Relaxed structures: Fm-3m PbS(100) on F-43m BP(110)

5 cells of PbS(100) on 6 of BP(110), with [031] along [001]; the film is strained by +2.2% and −3.7% in the plane and +0.4% along its normal. The learned potential PET-MAD placed the film on the substrate, for up to three pairs of terminations. DFT then relaxed up to 6 Å on each side of the interface, with the rest of the substrate held and the rest of the film rigid, and the same atoms of each slab alone.

The strained slab of Fm-3m PbS(100) alone (40 Pb and 40 S atoms), relaxed in r2SCAN+rVV10:
80
Lattice="0 9.0539 0 -9.6031 0 0 0 0 34.56" pbc="T T F"
Pb -4.419 0.113 6.856
S -7.131 0.998 6.923
Pb -0.581 1.924 6.858
S -3.288 2.808 6.917
Pb -6.339 3.736 6.852
S -9.05 4.616 6.92
Pb -2.498 5.547 6.857
S -5.206 6.427 6.922
Pb -8.258 7.355 6.857
S -1.365 8.24 6.921
S -4.314 0.105 9.648
S -0.473 1.918 9.65
Pb -7.208 1.01 9.704
Pb -3.365 2.822 9.702
S -6.234 3.727 9.65
Pb -9.128 4.633 9.704
S -2.392 5.541 9.65
Pb -5.288 6.443 9.703
S -8.153 7.35 9.651
Pb -1.444 8.255 9.703
Pb -4.338 0.109 12.805
S -7.219 1.015 12.805
Pb -0.497 1.92 12.805
S -3.378 2.825 12.805
Pb -6.258 3.731 12.805
S -9.139 4.636 12.805
Pb -2.417 5.542 12.805
S -5.298 6.447 12.805
Pb -8.179 7.352 12.805
S -1.457 8.258 12.805
S -4.338 0.109 15.791
Pb -7.219 1.015 15.791
S -0.497 1.92 15.791
Pb -3.378 2.825 15.791
S -6.258 3.731 15.791
Pb -9.139 4.636 15.791
S -2.417 5.542 15.791
Pb -5.298 6.447 15.791
S -8.179 7.352 15.791
Pb -1.457 8.258 15.791
Pb -4.338 0.109 18.776
S -7.219 1.015 18.776
Pb -0.497 1.92 18.776
S -3.378 2.825 18.776
Pb -6.258 3.731 18.776
S -9.139 4.636 18.776
Pb -2.417 5.542 18.776
S -5.298 6.447 18.776
Pb -8.179 7.352 18.776
S -1.457 8.258 18.776
S -4.338 0.109 21.762
Pb -7.219 1.015 21.762
S -0.497 1.92 21.762
Pb -3.378 2.825 21.762
S -6.258 3.731 21.762
Pb -9.139 4.636 21.762
S -2.417 5.542 21.762
Pb -5.298 6.447 21.762
S -8.179 7.352 21.762
Pb -1.457 8.258 21.762
Pb -4.332 0.107 24.867
S -7.21 1.014 24.919
Pb -0.491 1.918 24.867
S -3.369 2.824 24.919
Pb -6.253 3.729 24.867
S -9.131 4.635 24.919
Pb -2.412 5.54 24.867
S -5.29 6.446 24.919
Pb -8.174 7.35 24.867
S -1.448 8.257 24.919
S -4.329 0.108 27.646
S -0.487 1.918 27.646
S -6.249 3.729 27.646
S -2.408 5.54 27.646
S -8.17 7.351 27.646
Pb -7.222 1.01 27.708
Pb -3.381 2.821 27.708
Pb -9.143 4.632 27.708
Pb -5.302 6.442 27.708
Pb -1.461 8.253 27.708
